Relaxed structures: Pmc21 ScAlN2(110) [wurtzite (10-10)] on F-43m SiGe(110)

2 cells of ScAlN2(110) on 3 of SiGe(110), with [1-10] along [1-1-2]; the film is strained by −0.2% and −2.9% in the plane and +1.7% along its normal. The learned potential PET-MAD placed the film on the substrate, for up to three pairs of terminations. DFT then relaxed up to 6 Å on each side of the interface, with the rest of the substrate held and the rest of the film rigid, and the same atoms of each slab alone.

The interface (28 Al, 36 Ge, 6 H, 56 N, 28 Sc and 36 Si atoms), relaxed in r2SCAN+rVV10:
190
Lattice="3.9106 5.5305 0 -7.8213 5.5305 0 0 0 57.6" pbc="T T F"
H -1.949 3.64 7.047
H 1.962 3.64 7.047
H -1.949 9.171 7.047
H 0.014 0.519 7.077
H -3.897 6.05 7.077
H 0.014 6.05 7.077
Si 0.007 1.399 8.285
Ge -1.948 2.748 8.3
Si -3.903 6.929 8.285
Si 0.007 6.929 8.285
Ge -5.858 8.278 8.3
Ge -1.948 8.278 8.3
Si -5.86 4.153 10.219
Si -1.95 4.153 10.219
Si 1.961 4.153 10.219
Ge -7.814 5.533 10.22
Ge -3.903 5.533 10.22
Ge 0.007 5.533 10.22
Si 0.003 1.384 12.172
Ge -1.952 2.767 12.174
Si -3.908 6.914 12.172
Si 0.003 6.914 12.172
Ge -5.862 8.297 12.174
Ge -1.952 8.297 12.174
Ge 0 0 14.128
Si -5.866 4.148 14.128
Si -1.955 4.148 14.128
Si 1.955 4.148 14.128
Ge -3.911 5.53 14.128
Ge 0 5.531 14.128
Si 0 1.383 16.084
Ge -1.955 2.765 16.084
Ge 1.955 2.765 16.084
Si -3.911 6.913 16.084
Si 0 6.913 16.084
Ge -1.955 8.296 16.084
Ge 0 0 18.039
Si -5.866 4.148 18.039
Si -1.955 4.148 18.039
Si 1.955 4.148 18.039
Ge -3.911 5.53 18.039
Ge 0 5.531 18.039
Si 0 1.383 19.994
Ge -1.955 2.765 19.994
Ge 1.955 2.765 19.994
Si -3.911 6.913 19.994
Si 0 6.913 19.994
Ge -1.955 8.296 19.994
Ge 0 0 21.95
Si -5.866 4.148 21.95
Si -1.955 4.148 21.95
Si 1.955 4.148 21.95
Ge -3.911 5.53 21.95
Ge 0 5.531 21.95
Si 0 1.383 23.905
Ge -1.955 2.765 23.905
Ge 1.955 2.765 23.905
Si -3.911 6.913 23.905
Si 0 6.913 23.905
Ge -1.955 8.296 23.905
Si 1.954 4.136 25.822
Ge 0.014 5.542 25.834
Ge -3.92 11.012 25.765
Si -1.937 4.156 25.928
Ge -3.906 5.513 25.9
Si -1.961 9.649 25.941
Si -0.05 1.385 27.613
Ge -5.897 8.237 27.724
Si 0.037 6.943 27.756
Si -3.9 6.891 27.883
Ge -1.935 2.824 27.965
Ge -1.946 8.264 27.976
Ge 3.826 5.556 29.471
Si 1.868 4 29.677
Ge 0.142 5.768 29.755
Ge -4.065 5.486 29.9
Si -2.161 9.702 29.968
Si -1.44 4.085 30.125
N -0.746 3.485 31.688
N -4.356 6.308 31.71
N -2.293 9.294 31.7
Al 1.06 2.664 31.755
Sc -0.488 7.804 31.759
Sc 2.915 5.534 31.867
Al -2.814 5.343 32.136
N 1.32 6.651 32.451
N 0.634 1.054 32.66
Al -5.729 5.39 32.699
Sc -3.764 8.082 32.684
N -3.372 3.766 32.827
N 2.21 3.736 32.934
Sc 0.132 5.132 32.92
N -1.599 6.468 32.943
Al -1.859 2.671 32.988
Sc 0.247 1.186 34.705
N -5.493 5.248 34.657
N -3.505 7.762 34.743
N -1.456 2.534 34.813
Al 2.015 3.945 34.833
Sc -3.787 3.955 34.791
Al -1.906 6.753 34.817
N 0.414 4.943 34.923
N 1.561 2.37 35.695
N -2.422 5.191 35.682
Al -4.781 6.764 35.706
Al -0.912 4.032 35.791
N 3.231 5.109 35.818
Sc 1.148 6.633 35.761
N -0.695 7.85 35.839
Sc -2.831 9.403 35.776
N -0.637 3.801 37.648
N -4.548 6.566 37.648
Sc 1.115 2.509 37.676
Sc -2.796 5.275 37.676
Al 2.938 5.283 37.744
Al -0.973 8.048 37.744
N 1.341 6.291 37.798
N -2.57 9.057 37.798
N 2.46 3.715 38.62
N -1.451 6.48 38.62
Sc -1.875 2.429 38.74
Sc -5.786 5.194 38.74
Al 0.029 5.312 38.675
Al -3.882 8.077 38.675
N 0.23 0.89 38.769
N -3.68 3.656 38.769
Sc 2.052 3.835 40.621
N 0.3 5.126 40.593
Sc -1.859 6.6 40.621
N -3.611 7.892 40.593
Al -0.036 1.078 40.689
N -1.632 2.087 40.743
Al -3.946 3.844 40.689
N -5.543 4.852 40.743
N 3.398 5.041 41.565
Al 0.966 6.638 41.62
N -0.513 7.806 41.565
Al -2.944 9.403 41.62
N 1.168 2.216 41.714
Sc -0.938 3.755 41.685
N -2.743 4.981 41.714
Sc -4.848 6.52 41.685
N 1.238 6.452 43.538
N -2.673 9.217 43.538
Al 0.902 2.404 43.634
Al -3.009 5.169 43.634
Sc 2.989 5.161 43.566
Sc -0.921 7.926 43.566
N -0.695 3.412 43.688
N -4.605 6.178 43.688
N 0.424 0.836 44.51
N -3.486 3.601 44.51
Al -2.007 2.433 44.565
Sc 0 5.081 44.631
Al -5.917 5.198 44.565
Sc -3.911 7.846 44.631
N 2.105 3.542 44.66
N -1.806 6.307 44.66
Sc 0.013 0.938 46.511
N -1.743 2.232 46.464
Sc -3.898 3.703 46.511
N -5.654 4.997 46.464
Al 1.839 3.713 46.586
N 0.241 4.737 46.647
Al -2.071 6.478 46.586
N -3.67 7.502 46.647
N 1.341 2.15 47.461
Al -1.102 3.74 47.463
N -2.569 4.915 47.461
Sc 0.956 6.415 47.544
Al -5.012 6.505 47.463
Sc -2.955 9.18 47.544
N 3.05 4.836 47.588
N -0.86 7.601 47.588
N -0.858 3.501 49.392
N -4.769 6.266 49.392
Sc 0.926 2.251 49.505
Sc -2.985 5.016 49.505
Al 2.802 5.012 49.567
N 1.222 6.065 49.583
Al -1.108 7.777 49.567
N -2.689 8.831 49.583
Al -0.247 5.123 50.049
Al -4.158 7.888 50.049
N 0.145 0.574 50.436
N -3.765 3.339 50.436
N 2.296 3.441 50.414
N -1.615 6.206 50.414
Sc -2.087 2.216 50.554
Sc -5.998 4.981 50.554

The strained slab of Pmc21 ScAlN2(110) [wurtzite (10-10)] alone (28 Al, 56 N and 28 Sc atoms), relaxed in r2SCAN+rVV10:
112
Lattice="3.9106 5.5305 0 -7.8213 5.5305 0 0 0 32" pbc="T T F"
Sc 3.123 5.433 6.603
Sc -0.788 8.198 6.603
N 1.527 6.634 6.742
N -2.384 9.399 6.742
N -0.468 3.655 6.75
N -4.379 6.42 6.75
Al 1.011 2.723 7.095
Al -2.9 5.489 7.095
N 0.607 1.024 7.564
Al -1.785 2.659 7.593
N -3.304 3.789 7.564
Al -5.696 5.425 7.593
Sc 0.194 5.346 7.654
Sc -3.717 8.111 7.654
N 2.34 3.838 7.762
N -1.571 6.603 7.762
Sc 0.184 1.159 9.598
N -1.535 2.477 9.568
Sc -3.726 3.925 9.598
N -5.445 5.242 9.568
Al 2.023 3.991 9.69
N 0.429 4.981 9.7
Al -1.888 6.756 9.69
N -3.482 7.747 9.7
N 1.529 2.393 10.507
N -2.382 5.158 10.507
Al -0.884 3.994 10.567
Sc 1.124 6.64 10.637
Al -4.795 6.76 10.567
Sc -2.786 9.405 10.637
N 3.236 5.097 10.69
N -0.674 7.862 10.69
Sc 1.127 2.504 12.522
N -0.625 3.795 12.494
Sc -2.784 5.269 12.522
N -4.536 6.56 12.494
Al 2.95 5.277 12.59
N 1.353 6.286 12.644
Al -0.961 8.043 12.59
N -2.558 9.051 12.644
N 2.472 3.709 13.466
Al 0.041 5.306 13.521
N -1.439 6.475 13.466
Al -3.87 8.072 13.521
N 0.242 0.885 13.615
Sc -1.863 2.423 13.586
N -3.669 3.65 13.615
Sc -5.774 5.189 13.586
N 0.312 5.121 15.439
N -3.599 7.886 15.439
Al -0.024 1.073 15.535
Al -3.934 3.838 15.535
Sc 2.064 3.829 15.467
Sc -1.847 6.595 15.467
N -1.62 2.081 15.589
N -5.531 4.846 15.589
N 3.409 5.035 16.411
N -0.501 7.8 16.411
Sc -0.926 3.749 16.532
Sc -4.837 6.514 16.532
Al 0.978 6.632 16.466
Al -2.932 9.397 16.466
N 1.179 2.211 16.561
N -2.731 4.976 16.561
Sc 3.001 5.155 18.413
N 1.25 6.447 18.384
Sc -0.909 7.92 18.413
N -2.661 9.212 18.384
Al 0.914 2.398 18.48
N -0.683 3.407 18.534
Al -2.997 5.164 18.48
N -4.593 6.172 18.534
N 0.436 0.831 19.356
Al -1.995 2.427 19.411
N -3.474 3.596 19.356
Al -5.905 5.193 19.411
N 2.117 3.536 19.506
Sc 0.011 5.075 19.477
N -1.794 6.301 19.506
Sc -3.899 7.84 19.477
N -1.731 2.226 21.31
N -5.642 4.991 21.31
Sc 0.025 0.932 21.357
Sc -3.886 3.697 21.357
Al 1.851 3.707 21.432
Al -2.059 6.473 21.432
N 0.253 4.731 21.493
N -3.658 7.497 21.493
N 1.353 2.144 22.307
Al -1.09 3.734 22.309
N -2.557 4.909 22.307
Al -5 6.499 22.309
N 3.062 4.83 22.434
Sc 0.968 6.409 22.39
N -0.848 7.595 22.434
Sc -2.943 9.174 22.39
N -0.846 3.495 24.239
N -4.757 6.26 24.239
Sc 0.938 2.245 24.352
Sc -2.973 5.011 24.352
Al 2.814 5.006 24.413
N 1.234 6.06 24.429
Al -1.096 7.772 24.413
N -2.677 8.825 24.429
Al -0.235 5.117 24.895
Al -4.146 7.882 24.895
N 0.157 0.568 25.282
N -3.754 3.333 25.282
N 2.308 3.435 25.26
N -1.603 6.2 25.26
Sc -2.076 2.211 25.4
Sc -5.986 4.976 25.4
